Relaxed surfaces of Ti7C8V2Sn2 (R-3m)

Miller indices refer to the conventional cell with roughly a = 3.1 Å, c = 82.2 Å. A slab's termination, or an adsorbate's site, needn't be the most stable one. Unless it was free, the lattice is the bulk crystal's, which may come from another functional.

A (0001) slab (8 C, 2 Sn, 7 Ti and 2 V atoms), relaxed in r2SCAN:
19
Lattice="3.059 0 0 -1.5295 2.6491 0 0 0 38.9682" pbc="T T F"
Sn 0 0 7.238
V 0 1.766 9.69
C 0 0 10.677
Ti 1.529 0.883 12.041
C 0 1.766 13.235
Ti 0 0 14.498
C 1.529 0.883 15.741
Ti 0 1.766 16.986
C 0 0 18.237
Ti 1.529 0.883 19.484
C 0 1.766 20.731
Ti 0 0 21.982
C 1.529 0.883 23.227
Ti 0 1.766 24.47
C 0 0 25.733
Ti 1.529 0.883 26.927
C 0 1.766 28.292
V 0 0 29.279
Sn 0 1.766 31.731

A (0 1 -1 11) slab (40 C, 10 Sn, 35 Ti and 10 V atoms, net moment 2.5 μB), relaxed in r2SCAN with the first 61 atoms held:
95
Lattice="3.059 0 0 1.5295 29.0306 0 0 0 31.4387" pbc="T T F"
Ti 1.529 17.218 11.554
C 3.059 15.751 11.97
C 1.529 23.696 11.98
V 3.059 0.967 12.343
Ti 1.529 14.28 12.384
Ti 3.059 22.228 12.396
Sn 3.059 6.664 12.491
C 3.059 12.799 12.796
C 1.529 20.752 12.808
C 3.059 28.753 12.838
Ti 1.529 11.366 13.224
Ti 3.059 19.28 13.223
Ti 1.529 27.195 13.222
C 3.059 9.808 13.608
C 1.529 17.809 13.638
C 3.059 25.762 13.65
Sn 1.529 2.866 13.954
V 1.529 8.563 14.103
Ti 3.059 16.332 14.05
Ti 1.529 24.281 14.061
C 1.529 14.864 14.466
C 3.059 22.81 14.476
V 1.529 0.081 14.839
Ti 3.059 13.393 14.881
Ti 1.529 21.342 14.892
Sn 1.529 5.777 14.988
C 1.529 11.913 15.292
C 3.059 19.865 15.305
C 1.529 27.866 15.334
Ti 3.059 10.479 15.72
Ti 1.529 18.394 15.719
Ti 3.059 26.308 15.718
C 1.529 8.921 16.104
C 3.059 16.923 16.134
C 1.529 24.875 16.146
Sn 3.059 1.98 16.451
Ti 1.529 15.446 16.547
V 3.059 7.677 16.599
Ti 3.059 23.394 16.558
C 3.059 13.978 16.963
C 1.529 21.923 16.973
V 1.529 28.225 17.336
Ti 1.529 12.507 17.377
Ti 3.059 20.456 17.388
Sn 3.059 4.891 17.484
C 3.059 11.026 17.789
C 1.529 18.979 17.801
C 3.059 26.98 17.831
Ti 1.529 9.593 18.217
Ti 3.059 17.507 18.216
Ti 1.529 25.422 18.215
C 3.059 8.035 18.601
C 1.529 16.036 18.63
C 3.059 23.989 18.643
Sn 1.529 1.093 18.947
Ti 3.059 14.559 19.043
V 1.529 6.79 19.096
Ti 1.529 22.508 19.054
C 1.529 13.092 19.459
C 3.059 21.037 19.469
Ti 1.529 19.569 19.885
C 1.529 1.333 7.897
V 3.059 2.568 7.885
Ti 1.529 28.862 8.405
Sn 1.529 4.896 8.468
C 3.059 27.441 8.657
Ti 1.529 26.009 9.176
C 3.059 24.529 9.465
V 1.529 1.823 9.943
Ti 1.529 23.115 9.981
C 3.059 21.608 10.289
C 3.059 0.527 10.397
Ti 1.529 20.181 10.797
Ti 3.059 28.047 10.781
Sn 3.059 3.9 11.129
C 3.059 18.668 11.082
C 1.529 26.606 11.164
Ti 3.059 25.154 11.603
Ti 3.059 11.633 19.836
Sn 1.529 3.857 20.31
C 1.529 10.182 20.275
C 3.059 18.12 20.357
Ti 1.529 16.607 20.642
Ti 3.059 8.741 20.658
C 1.529 7.231 21.042
C 3.059 15.18 21.15
V 3.059 5.934 21.496
Ti 1.529 13.673 21.458
C 3.059 12.259 21.974
Ti 1.529 10.779 22.263
C 3.059 9.346 22.781
Sn 3.059 2.861 22.971
Ti 1.529 7.926 23.034
C 3.059 6.424 23.542
V 1.529 5.189 23.554
